Relaxed structures from a DFT study of cyclo[CH2CH2CH2CH2CHCH] adsorbed on Si-terminated TiSi(210) (axes b < c < a)

They can include metastable forms and reference structures, such as a clean host or a free molecule. Learned potentials proposed many of the starting structures, and made any amorphous part.

A slab (C6H10Si32Ti32), relaxed in rev-vdW-DF2 with the first 36 atoms held:
80
Lattice="10.9641 0 0 -4.5495 8.8918 0 0 0 27.5" pbc="T T F"
Si -0.157 1.901 6
Si 4.657 3.206 6
Si -2.432 6.347 6
Si 2.382 7.652 6
Ti 2.087 3.151 6.142
Ti 6.984 4.295 6.142
Ti -0.188 7.597 6.142
Ti 4.709 8.741 6.142
Ti 1.447 0.019 6.636
Ti 6.344 1.162 6.636
Ti -0.828 4.465 6.636
Ti 4.069 5.608 6.636
Si 3.774 1.107 6.778
Si 8.588 2.413 6.778
Si 1.499 5.553 6.778
Si 6.313 6.859 6.778
Si 8.401 0.67 8.426
Si 2.251 1.975 8.426
Si 6.126 5.116 8.426
Si -0.024 6.421 8.426
Ti -0.319 1.92 8.568
Ti 4.578 3.064 8.568
Ti -2.594 6.366 8.568
Ti 2.303 7.51 8.568
Ti 7.73 3.234 9.062
Ti 1.663 4.377 9.062
Ti 5.455 7.68 9.062
Ti -0.612 8.823 9.062
Si 6.182 1.181 9.204
Si -0.907 4.322 9.204
Si 3.907 5.627 9.204
Si -3.182 8.768 9.204
Si -0.155 0.744 10.852
Si 3.72 3.885 10.852
Si -2.43 5.19 10.852
Si 1.445 8.331 10.852
Ti 8.232 0.694 11.047
Ti 2.173 1.823 11.038
Ti 5.953 5.146 11.032
Ti -0.102 6.268 11.036
Ti 5.317 2.002 11.51
Ti -0.752 3.141 11.512
Ti 3.048 6.446 11.506
Ti -3.019 7.587 11.497
Si 7.619 3.141 11.626
Si 1.517 4.344 11.623
Si -0.754 8.793 11.62
Si 5.353 7.572 11.668
Ti 3.58 3.918 13.346
Ti -2.486 5.083 13.349
Ti -0.218 0.641 13.354
Ti 1.315 8.375 13.352
Si 1.304 2.727 13.53
Si 6.17 3.933 13.49
Si -0.96 7.178 13.519
Si 3.9 8.368 13.527
Ti 2.945 0.836 13.758
Ti 7.864 1.909 13.766
Ti 0.652 5.27 13.761
Ti 5.598 6.361 13.915
Si -3.193 7.654 14.141
Si 5.239 1.853 14.192
Si -0.941 3.185 14.196
Si 2.926 6.287 14.16
H 5.024 4.887 16.155
H 7.785 4.823 16.293
H 4.478 7.226 16.412
C 5.781 5.566 16.567
C 5.474 6.877 16.709
H 6.438 8.792 16.837
H -2.584 7.355 16.851
C 7.05 4.966 17.11
C 6.355 7.86 17.424
H 6.836 3.95 17.483
C -3.222 7.3 17.753
C 7.662 5.841 18.208
H 5.83 8.149 18.355
H -2.302 5.464 18.473
H -2.738 7.925 18.518
H 7.041 5.771 19.119

A slab (C6H10Si32Ti32), relaxed in rev-vdW-DF2 with the first 36 atoms held:
80
Lattice="10.9641 0 0 -4.5495 8.8918 0 0 0 27.5" pbc="T T F"
Si -0.157 1.901 6
Si 4.657 3.206 6
Si -2.432 6.347 6
Si 2.382 7.652 6
Ti 2.087 3.151 6.142
Ti 6.984 4.295 6.142
Ti -0.188 7.597 6.142
Ti 4.709 8.741 6.142
Ti 1.447 0.019 6.636
Ti 6.344 1.162 6.636
Ti -0.828 4.465 6.636
Ti 4.069 5.608 6.636
Si 3.774 1.107 6.778
Si 8.588 2.413 6.778
Si 1.499 5.553 6.778
Si 6.313 6.859 6.778
Si 8.401 0.67 8.426
Si 2.251 1.975 8.426
Si 6.126 5.116 8.426
Si -0.024 6.421 8.426
Ti -0.319 1.92 8.568
Ti 4.578 3.064 8.568
Ti -2.594 6.366 8.568
Ti 2.303 7.51 8.568
Ti 7.73 3.234 9.062
Ti 1.663 4.377 9.062
Ti 5.455 7.68 9.062
Ti -0.612 8.823 9.062
Si 6.182 1.181 9.204
Si -0.907 4.322 9.204
Si 3.907 5.627 9.204
Si -3.182 8.768 9.204
Si -0.155 0.744 10.852
Si 3.72 3.885 10.852
Si -2.43 5.19 10.852
Si 1.445 8.331 10.852
Ti 8.228 0.7 11.032
Ti 2.172 1.822 11.036
Ti 5.957 5.14 11.047
Ti -0.102 6.269 11.038
Ti 5.322 2 11.505
Ti -0.745 3.141 11.496
Ti 3.043 6.449 11.511
Ti -3.027 7.587 11.512
Si 1.521 4.348 11.62
Si 5.344 7.587 11.626
Si -0.758 8.79 11.623
Si 7.628 3.127 11.668
Ti -0.212 0.638 13.35
Ti 1.305 8.364 13.347
Ti 3.589 3.93 13.352
Ti -2.493 5.088 13.353
Si 1.315 2.733 13.519
Si 6.174 3.923 13.526
Si -0.971 7.174 13.53
Si 3.896 8.38 13.492
Ti 2.926 0.824 13.761
Ti 0.67 5.283 13.757
Ti 5.589 6.356 13.767
Ti 7.873 1.917 13.914
Si -0.919 3.21 14.138
Si 5.2 1.841 14.159
Si 2.964 6.3 14.192
Si -3.216 7.632 14.197
H 7.343 0.467 16.159
H 10.108 0.51 16.302
H 6.709 2.784 16.409
C 8.074 1.176 16.567
C 7.718 2.474 16.706
H 8.618 4.421 16.807
H -0.355 3.062 16.855
C 9.365 0.626 17.115
C 8.563 3.496 17.409
H 4.639 8.496 17.491
C -0.997 2.987 17.751
C 9.938 1.529 18.213
H 8.024 3.782 18.333
H -0.015 1.191 18.486
H -0.542 3.634 18.518
H 9.313 1.44 19.12

A slab (C6H10Si32Ti32), relaxed in rev-vdW-DF2 with the first 36 atoms held:
80
Lattice="10.9641 0 0 -4.5495 8.8918 0 0 0 27.5" pbc="T T F"
Si -0.157 1.901 6
Si 4.657 3.206 6
Si -2.432 6.347 6
Si 2.382 7.652 6
Ti 2.087 3.151 6.142
Ti 6.984 4.295 6.142
Ti -0.188 7.597 6.142
Ti 4.709 8.741 6.142
Ti 1.447 0.019 6.636
Ti 6.344 1.162 6.636
Ti -0.828 4.465 6.636
Ti 4.069 5.608 6.636
Si 3.774 1.107 6.778
Si 8.588 2.413 6.778
Si 1.499 5.553 6.778
Si 6.313 6.859 6.778
Si 8.401 0.67 8.426
Si 2.251 1.975 8.426
Si 6.126 5.116 8.426
Si -0.024 6.421 8.426
Ti -0.319 1.92 8.568
Ti 4.578 3.064 8.568
Ti -2.594 6.366 8.568
Ti 2.303 7.51 8.568
Ti 7.73 3.234 9.062
Ti 1.663 4.377 9.062
Ti 5.455 7.68 9.062
Ti -0.612 8.823 9.062
Si 6.182 1.181 9.204
Si -0.907 4.322 9.204
Si 3.907 5.627 9.204
Si -3.182 8.768 9.204
Si -0.155 0.744 10.852
Si 3.72 3.885 10.852
Si -2.43 5.19 10.852
Si 1.445 8.331 10.852
Ti 8.23 0.695 11.034
Ti 2.172 1.824 11.049
Ti 5.957 5.141 11.036
Ti -0.1 6.263 11.033
Ti 5.316 1.996 11.513
Ti -0.745 3.143 11.503
Ti 3.046 6.448 11.499
Ti -3.021 7.584 11.509
Si 7.618 3.135 11.624
Si 5.35 7.582 11.621
Si -0.752 8.786 11.625
Si 1.516 4.357 11.668
Ti -2.488 5.062 13.346
Ti 1.323 8.351 13.349
Ti -0.2 0.616 13.351
Ti 3.599 3.899 13.355
Si 1.311 2.713 13.53
Si 6.18 3.909 13.529
Si -0.957 7.149 13.493
Si 3.915 8.36 13.515
Ti 2.942 0.815 13.767
Ti 7.859 1.89 13.76
Ti 5.606 6.346 13.758
Ti 0.679 5.261 13.916
Si 2.996 6.274 14.146
Si 5.237 1.824 14.196
Si -0.951 3.143 14.154
Si -3.192 7.614 14.192
H -0.82 5.712 16.171
H 0.628 3.793 16.414
H 0.286 7.992 16.388
C 0.187 5.853 16.587
C 0.989 4.774 16.741
H 3.134 4.786 16.749
H 2.627 7.46 16.71
C 0.522 7.213 17.134
C 2.3 4.824 17.475
C 1.978 7.327 17.593
H -0.163 7.406 17.983
H 2.399 3.909 18.082
H 2.104 8.228 18.214
C 2.419 6.075 18.354
H 3.454 6.185 18.712
H 1.784 5.95 19.25

A slab (C6H10Si32Ti32), relaxed in rev-vdW-DF2 with the first 36 atoms held:
80
Lattice="10.9641 0 0 -4.5495 8.8918 0 0 0 27.5" pbc="T T F"
Si -0.157 1.901 6
Si 4.657 3.206 6
Si -2.432 6.347 6
Si 2.382 7.652 6
Ti 2.087 3.151 6.142
Ti 6.984 4.295 6.142
Ti -0.188 7.597 6.142
Ti 4.709 8.741 6.142
Ti 1.447 0.019 6.636
Ti 6.344 1.162 6.636
Ti -0.828 4.465 6.636
Ti 4.069 5.608 6.636
Si 3.774 1.107 6.778
Si 8.588 2.413 6.778
Si 1.499 5.553 6.778
Si 6.313 6.859 6.778
Si 8.401 0.67 8.426
Si 2.251 1.975 8.426
Si 6.126 5.116 8.426
Si -0.024 6.421 8.426
Ti -0.319 1.92 8.568
Ti 4.578 3.064 8.568
Ti -2.594 6.366 8.568
Ti 2.303 7.51 8.568
Ti 7.73 3.234 9.062
Ti 1.663 4.377 9.062
Ti 5.455 7.68 9.062
Ti -0.612 8.823 9.062
Si 6.182 1.181 9.204
Si -0.907 4.322 9.204
Si 3.907 5.627 9.204
Si -3.182 8.768 9.204
Si -0.155 0.744 10.852
Si 3.72 3.885 10.852
Si -2.43 5.19 10.852
Si 1.445 8.331 10.852
Ti 8.232 0.694 11.047
Ti 2.173 1.823 11.037
Ti 5.953 5.146 11.032
Ti -0.102 6.268 11.036
Ti 5.317 2.003 11.51
Ti -0.752 3.141 11.511
Ti 3.047 6.446 11.505
Ti -3.02 7.587 11.498
Si 7.618 3.141 11.626
Si 1.517 4.344 11.622
Si -0.754 8.794 11.62
Si 5.353 7.573 11.669
Ti 3.58 3.919 13.347
Ti -2.488 5.083 13.349
Ti -0.218 0.642 13.354
Ti 1.314 8.374 13.352
Si 1.303 2.728 13.529
Si 6.169 3.933 13.49
Si -0.961 7.178 13.516
Si 3.9 8.369 13.53
Ti 2.944 0.836 13.759
Ti 7.863 1.91 13.767
Ti 0.65 5.27 13.76
Ti 5.596 6.363 13.914
Si -3.194 7.656 14.144
Si 5.238 1.853 14.192
Si -0.942 3.186 14.195
Si 2.924 6.287 14.155
H 5.116 4.866 16.172
H 7.622 4.476 16.385
H 4.367 7.151 16.414
C 5.808 5.613 16.586
H -2.441 6.7 16.712
C 5.379 6.888 16.738
H -4.345 8.638 16.739
C 7.116 5.114 17.132
C 6.17 7.937 17.467
C -2.924 6.243 17.594
H 6.885 4.438 17.98
H 5.476 8.547 18.07
H -2.115 5.833 18.218
C -3.703 7.321 18.352
H -3.022 8.109 18.711
H 6.793 6.872 19.246

A slab (C6H10Si32Ti32), relaxed in rev-vdW-DF2 with the first 36 atoms held:
80
Lattice="10.9641 0 0 -4.5495 8.8918 0 0 0 27.5" pbc="T T F"
Si -0.157 1.901 6
Si 4.657 3.206 6
Si -2.432 6.347 6
Si 2.382 7.652 6
Ti 2.087 3.151 6.142
Ti 6.984 4.295 6.142
Ti -0.188 7.597 6.142
Ti 4.709 8.741 6.142
Ti 1.447 0.019 6.636
Ti 6.344 1.162 6.636
Ti -0.828 4.465 6.636
Ti 4.069 5.608 6.636
Si 3.774 1.107 6.778
Si 8.588 2.413 6.778
Si 1.499 5.553 6.778
Si 6.313 6.859 6.778
Si 8.401 0.67 8.426
Si 2.251 1.975 8.426
Si 6.126 5.116 8.426
Si -0.024 6.421 8.426
Ti -0.319 1.92 8.568
Ti 4.578 3.064 8.568
Ti -2.594 6.366 8.568
Ti 2.303 7.51 8.568
Ti 7.73 3.234 9.062
Ti 1.663 4.377 9.062
Ti 5.455 7.68 9.062
Ti -0.612 8.823 9.062
Si 6.182 1.181 9.204
Si -0.907 4.322 9.204
Si 3.907 5.627 9.204
Si -3.182 8.768 9.204
Si -0.155 0.744 10.852
Si 3.72 3.885 10.852
Si -2.43 5.19 10.852
Si 1.445 8.331 10.852
Ti 8.232 0.695 11.047
Ti 2.173 1.824 11.037
Ti 5.953 5.146 11.032
Ti -0.102 6.268 11.036
Ti 5.317 2.003 11.51
Ti -0.752 3.141 11.512
Ti 3.047 6.446 11.505
Ti -3.019 7.587 11.497
Si 7.618 3.142 11.626
Si 1.517 4.344 11.622
Si -0.754 8.794 11.62
Si 5.353 7.573 11.669
Ti 3.581 3.92 13.347
Ti -2.488 5.084 13.349
Ti -0.218 0.643 13.354
Ti 1.314 8.375 13.352
Si 1.303 2.728 13.529
Si 6.169 3.934 13.491
Si -0.961 7.178 13.516
Si 3.9 8.37 13.53
Ti 2.944 0.836 13.758
Ti 7.863 1.911 13.767
Ti 0.65 5.271 13.76
Ti 5.596 6.365 13.914
Si -3.194 7.657 14.143
Si 5.238 1.854 14.192
Si -0.942 3.186 14.195
Si 2.924 6.287 14.156
H 5.139 4.886 16.173
H 7.654 4.538 16.382
H 4.353 7.158 16.415
C 5.82 5.644 16.583
H -2.443 6.773 16.713
C 5.37 6.912 16.737
H -4.377 8.678 16.727
C 7.137 5.166 17.129
C 6.147 7.976 17.46
C -2.922 6.31 17.594
H 6.916 4.485 17.975
H 5.446 8.58 18.06
H -2.109 5.912 18.22
C -3.718 7.378 18.348
H -3.049 8.177 18.705
H 6.783 6.926 19.242
